Relaxed structures: amorphous Si49Al26Ba25 oxide

A learned potential made each cell by melting and quenching, and DFT then relaxed it at 0 K.

A cell of the glass, with its volume free (Al10Ba10O63Si19), relaxed in r2SCAN+rVV10:
102
Lattice="11.3837 0 0 0 11.3837 0 0 0 11.3837" pbc="T T T"
Ba 7.648 3.406 0.004
O 8.313 7.275 0.059
O 4.944 2.778 0.184
O 4.624 5.487 0.222
O 7.921 0.467 0.401
O 1.508 4.124 0.59
O 11.081 2.278 0.876
Si 9.643 6.84 0.89
Ba 2.417 6.653 1.281
O 9.346 5.356 1.458
Ba 1.305 11.014 1.509
Ba 6.183 6.984 1.586
O 3.344 9.261 1.553
Si 0.719 3.283 1.726
O 5.708 10.724 1.83
Al 7.423 11.142 1.936
O 6.472 4.331 2.174
O 9.79 7.726 2.255
Si 4.421 9.961 2.475
Ba 4.763 2.186 2.665
O 1.797 2.473 2.676
O 11.346 4.256 2.745
O 8.368 9.892 2.653
O 7.441 1.216 2.923
Al 9.79 4.905 3.17
O 8.712 3.393 3.378
O 4.954 8.652 3.384
Si 9.326 8.833 3.36
O 10.157 1.082 3.498
Si 7.257 4.314 3.547
O 3.851 11.08 3.537
Si 8.745 1.721 3.757
O 2.424 5.058 3.771
O 8.013 5.721 3.838
O 1.108 7.411 3.877
O 10.764 9.459 3.903
Al 1.966 3.375 4.226
O 1.719 10.019 4.624
O 6.44 3.618 4.717
Si 1.989 6.277 4.726
O 8.649 8.168 4.655
Si 0.67 8.802 4.651
Si 4.643 8.016 4.835
O 10.164 5.465 4.88
O 3.409 2.725 4.996
O 5.825 6.994 5.069
O 3.271 7.203 5.128
Al 3.256 10.653 5.123
O 0.624 3.144 5.3
O 8.361 1.593 5.368
Al 8.774 6.558 5.36
Ba 11.203 0.718 5.699
O 5.485 1.254 5.707
O 4.427 9.398 5.775
Al 6.853 2.364 5.863
Al 11.266 4.569 5.963
O 1.266 5.705 6.048
Si 4.017 1.798 6.188
O 0.519 8.396 6.201
O 2.99 0.517 6.308
Al 5.919 6.366 6.696
O 7.651 6.107 6.751
O 9.725 7.333 6.973
Ba 7.63 10.434 7.075
O 4.972 5.022 7.207
O 10.236 10.054 7.316
O 6.814 3.037 7.444
O 10.399 4.058 7.374
Si 10.77 8.549 7.371
O 4.217 2.565 7.628
O 5.17 7.691 7.567
Si 4.451 9.15 7.573
Si 5.428 3.664 7.964
O 2.928 9.065 7.975
O 5.324 10.345 8.115
Ba 2.669 6.428 8.23
Al 8.589 6.661 8.163
O 11.358 8.07 8.813
Si 10.372 4.412 8.944
O 7.83 8.003 8.931
O 7.881 0.358 9.172
Ba 1.606 10.979 9.157
O 9.191 5.472 9.252
O 0.494 4.839 9.366
O 5.711 4.057 9.531
O 3.203 4.137 9.82
O 0.924 2.187 9.905
O 9.913 3.141 9.953
Al 1.59 3.795 10.251
O 1.909 7.319 10.401
Si 0.481 8.046 10.403
Si 8.712 11.302 10.447
O 10.249 0.557 10.47
Si 7.761 8.519 10.469
Ba 5.162 11.351 10.524
Si 10.893 2.019 10.646
O 8.895 9.693 10.607
Si 4.545 4.117 10.756
O 0.496 9.509 11.012
O 2.797 0.22 11.1
O 6.342 8.881 11.061
O 10.945 7.029 11.358

A cell of the glass, with its volume free (Al10Ba10O63Si19), relaxed in r2SCAN+rVV10:
102
Lattice="11.4272 0 0 0 11.4272 0 0 0 11.4272" pbc="T T T"
O 11.091 0.566 0.139
O 3.561 3.128 0.211
Al 4.554 4.602 0.21
Ba 0.231 7.206 0.38
O 9.338 4.284 0.483
Ba 6.298 7.979 0.483
O 10.523 9.413 0.476
O 5.163 0.992 0.591
O 2.576 0.824 0.807
O 7.239 10.817 0.779
Ba 0.751 3.079 0.987
O 2.448 9.54 1.098
Si 10.796 10.801 1.22
O 5.043 5.043 1.798
Si 2.261 10.975 1.86
Al 8.919 4.836 2.096
O 9.484 11.253 2.056
O 0.659 10.972 2.234
O 7.498 5.888 2.292
Si 7.977 10.754 2.282
O 10.485 5.594 2.389
O 7.718 9.153 2.613
O 2.555 3.64 2.889
Si 6.042 5.512 2.954
Ba 4.842 1.882 3.066
O 3.22 11.086 3.112
O 7.266 0.338 3.311
O 8.71 3.632 3.319
O 0.773 7.308 3.274
Si 10.962 6.439 3.681
O 5.456 6.845 3.711
Ba 2.873 8.516 3.864
O 6.229 4.22 3.967
O 0.661 2.278 4.148
Al 8.465 8.565 4.082
O 9.62 7.246 4.233
Si 2.032 3.141 4.28
O 9.295 9.993 4.492
Si 7.722 3.769 4.584
O 3.169 2.125 4.946
Al 7.254 0.681 5.047
O 10.93 5.498 5.051
O 5.556 0.392 5.274
Al 5.818 7.573 5.279
O 7.576 2.364 5.351
O 7.569 7.698 5.409
O 5.165 9.196 5.365
O 1.769 4.232 5.534
O 8.109 4.937 5.627
Al 0.154 1.706 5.706
Al 8.911 6.457 5.761
O 10.525 0.407 5.92
Si 9.512 10.564 5.976
O 3.268 10.973 6.041
Si 0.293 4.59 6.129
Si 4.886 10.605 6.088
Si 3.047 1.173 6.271
O 2.442 7.716 6.3
O 8.081 11.291 6.366
O 10.942 3.202 6.469
O 4.977 6.734 6.552
O 1.519 1.326 6.764
O 9.983 9.438 6.989
O 4.104 1.744 7.322
Si 3.632 7.363 7.299
O 9.397 6.455 7.443
O 0.427 5.438 7.508
Ba 1.059 9.626 7.611
O 5.33 10.805 7.666
Ba 9.127 1.885 7.896
O 4.063 8.659 8.153
Si 10.718 6.263 8.4
O 3.29 6.188 8.456
Al 5.192 1.003 8.558
Ba 2.363 3.443 8.616
Ba 6.512 6.092 8.597
O 6.417 2.321 8.658
O 10.704 0.08 8.995
O 11.189 7.633 9.046
Al 5.316 9.577 9.086
O 6.655 8.486 9.353
Ba 9.136 9.3 9.421
O 8.208 3.913 9.568
O 10.409 5.198 9.639
O 3.901 1.285 9.777
O 6.288 11.338 9.761
O 0.97 1.982 9.971
Si 6.908 3.012 10.032
O 1.56 10.684 10.048
Si 0.409 0.472 10.079
Si 2.929 6.443 10.066
O 2.316 7.912 10.323
Si 9.036 5.023 10.511
O 5.879 4.067 10.622
O 1.931 5.301 10.604
O 8.26 6.416 10.627
O 4.448 9.714 10.613
O 4.363 6.197 10.844
Al 2.746 9.557 10.789
O 7.409 1.854 11.078
Si 6.519 0.475 11.246
Si 3.75 1.538 11.336

A cell of the glass, with its volume free (Al10Ba9O62Si19), relaxed in r2SCAN+rVV10:
100
Lattice="11.4995 0 0 0 11.4995 0 0 0 11.4995" pbc="T T T"
Ba 3.603 5.76 0.127
Al 8.639 9.094 0.09
O 10.966 11.397 0.085
Ba 1.695 1.461 0.407
Si 4.921 2.459 0.357
O 7.512 10.263 0.633
O 1.246 6.687 0.96
Si 0.065 5.651 1.05
O 3.763 3.145 1.319
O 9.924 8.873 1.33
Ba 7.871 5.035 1.409
O 6.128 2.568 1.488
Ba 5.201 10.143 1.581
O 2.309 10.023 1.666
O 0.372 4.185 1.752
Ba 8.901 0.407 1.86
O 9.364 3.069 1.88
O 10.299 6.289 1.925
Si 9.73 7.746 2.438
O 11.448 1.665 2.514
Si 10.812 3.184 2.472
Al 4.966 3.435 2.617
O 5.587 5.08 2.683
O 8.24 7.474 2.972
Si 1.985 9.987 3.229
O 2.216 1.364 3.648
O 7.202 10.078 3.623
O 0.587 10.816 3.589
O 5.304 0.483 3.782
Si 0.687 0.935 3.825
O 10.581 8.274 3.782
O 1.736 8.447 3.846
O 10.853 3.727 4.018
O 4.185 3.072 4.133
O 3.217 10.504 4.146
Al 5.401 5.95 4.211
Al 7.366 8.402 4.229
O 0.577 6.112 4.297
O 5.813 7.627 4.332
Al 3.673 0.772 4.478
Si 0.477 7.699 4.501
O 3.695 5.695 4.589
Si 6.439 11.153 4.623
Si 0.387 4.655 4.932
O 7.612 0.756 4.989
O 11.295 1.353 5.094
O 1.798 3.911 5.06
Si 3.392 4.172 5.062
O 6.281 5.049 5.483
O 8.477 8.288 5.637
Al 10.066 9.018 5.647
Al 10.47 2.719 5.863
O 8.755 2.934 5.889
O 5.918 10.323 5.88
O 0.051 8.099 5.999
Ba 3.83 8.782 6.044
O 3.607 1.066 6.182
Si 7.648 1.814 6.219
O 11.001 4.428 6.247
O 6.221 2.538 6.418
O 10.103 10.529 6.405
O 4.024 4.017 6.556
Si 5.646 4.045 6.615
O 1.484 11.296 6.942
Ba 8.557 5.708 6.955
Al 11.272 0.022 7.23
Si 2.655 0.812 7.447
O 10.869 1.924 7.466
O 8.04 1.003 7.58
Ba 7.415 9.71 7.91
O 1.891 2.187 8.003
O 6.15 4.625 8.023
O 4.931 8.756 8.246
Si 0.434 2.682 8.445
O 0.373 4.34 8.614
O 3.461 0.309 8.755
O 7.677 7.24 8.751
O 11.22 11.215 8.953
Si 7.72 1.284 9.18
O 6.35 0.461 9.415
O 7.678 2.845 9.493
Al 6.406 3.991 9.61
Si 4.453 8.534 9.755
Al 4.723 0.083 9.899
O 8.926 0.653 10.04
O 0.057 2.534 10.076
O 3.039 7.851 10.094
Si 7.088 6.941 10.204
O 9.555 9.616 10.174
Si 10.202 11.136 10.19
Si 0.468 4.188 10.255
O 5.088 3.359 10.536
O 6.922 5.353 10.544
O 5.587 7.56 10.522
O 4.56 9.97 10.552
O 1.901 4.164 10.898
O 10.943 5.181 11.072
Ba 0.958 8.961 11.18
O 8.048 7.459 11.406
O 4.448 0.958 11.451

A cell of the glass, with its volume free (Al10Ba10O63Si19), relaxed in r2SCAN+rVV10:
102
Lattice="11.5329 0 0 0 11.5329 0 0 0 11.5329" pbc="T T T"
O 1.433 4.212 0.027
Ba 8.825 3.447 0.059
Al 2.69 7.893 0.239
O 4.312 7.173 0.341
O 6.757 8.495 0.866
O 5.094 1.54 0.978
O 8.771 5.611 1.013
O 0.886 0.676 1.062
Ba 4.821 4.114 1.143
O 6.777 10.991 1.073
Si 5.431 7.738 1.449
O 10.611 8.432 1.449
Si 1.046 4.396 1.621
Si 6.252 0.798 1.777
O 1.915 8.136 1.754
Ba 3.301 11.05 1.838
Ba 9.703 10.59 1.868
O 0.075 3.11 1.966
O 0.274 5.762 1.968
O 6.032 6.373 2.119
O 7.712 1.515 2.183
Al 0.325 7.539 2.157
Al 7.643 5.677 2.29
Si 0.678 1.589 2.386
O 2.439 4.253 2.393
O 4.606 8.742 2.4
O 7.235 3.939 2.507
O 5.513 0.444 3.214
O 2.062 1.778 3.185
O 11.07 0.897 3.33
Si 7.78 2.694 3.383
O 8.264 6.014 3.888
O 0.345 7.718 3.941
O 9.277 2.837 3.985
Al 2.691 3.409 3.974
O 4.274 2.673 4.207
Ba 3.085 7.826 4.215
Si 5.333 1.518 4.486
O 10.066 9.63 4.547
O 6.811 2.224 4.58
O 3.365 5.133 4.574
Al 10.233 1.52 4.725
Ba 10.641 5.194 4.662
O 1.322 3.575 5.146
O 5.986 4.999 5.064
Si 11.191 8.554 5.145
Si 7.4 5.79 5.236
O 7.386 10.153 5.154
O 9.155 0.403 5.478
Si 8.92 10.338 5.537
O 5.061 0.557 5.725
Si 4.499 5.169 5.697
O 7.009 7.301 5.711
O 4.99 9.194 5.836
O 10.356 7.485 6.036
O 0.833 9.219 6.071
Al 5.958 10.65 6.059
O 11.16 1.863 6.162
O 8.335 4.862 6.19
O 4.485 6.742 6.289
Si 5.675 7.871 6.426
Si 0.771 2.94 6.523
O 4.182 4.296 6.993
O 9.288 9.859 7.05
O 11.431 4.142 7.303
O 1.938 2.443 7.533
Al 9.849 8.247 7.553
Al 7.71 4.335 7.762
Al 1.051 9.181 7.848
O 6.429 10.877 7.753
O 6.069 8.086 7.987
O 6.916 2.798 8.112
Al 3.255 3.437 8.122
O 6.605 5.617 8.104
Ba 8.855 0.778 8.167
O 8.66 7.326 8.334
O 2.735 8.627 8.335
O 11.228 8.416 8.567
Si 7.148 7.029 8.737
Si 10.71 3.993 8.778
O 9.13 4.288 8.79
O 1.456 10.645 8.886
O 4.044 11.005 9.072
O 4.334 2.613 9.2
O 2.418 4.594 9.208
Ba 4.293 6.536 9.248
Si 5.681 11.057 9.167
Si 2.859 9.911 9.35
Si 5.953 2.533 9.439
O 10.89 2.523 9.435
O 11.38 5.178 9.737
O 6.276 0.932 9.75
Ba 1.543 1.431 10.145
Si 1.389 5.236 10.278
O 6.871 7.019 10.275
O 6.007 9.935 10.286
O 6.429 3.468 10.65
O 1.859 6.705 10.73
Ba 9.575 7.405 10.928
O 2.889 9.45 10.914
O 8.599 9.944 11.059
Si 7.075 9.806 11.501
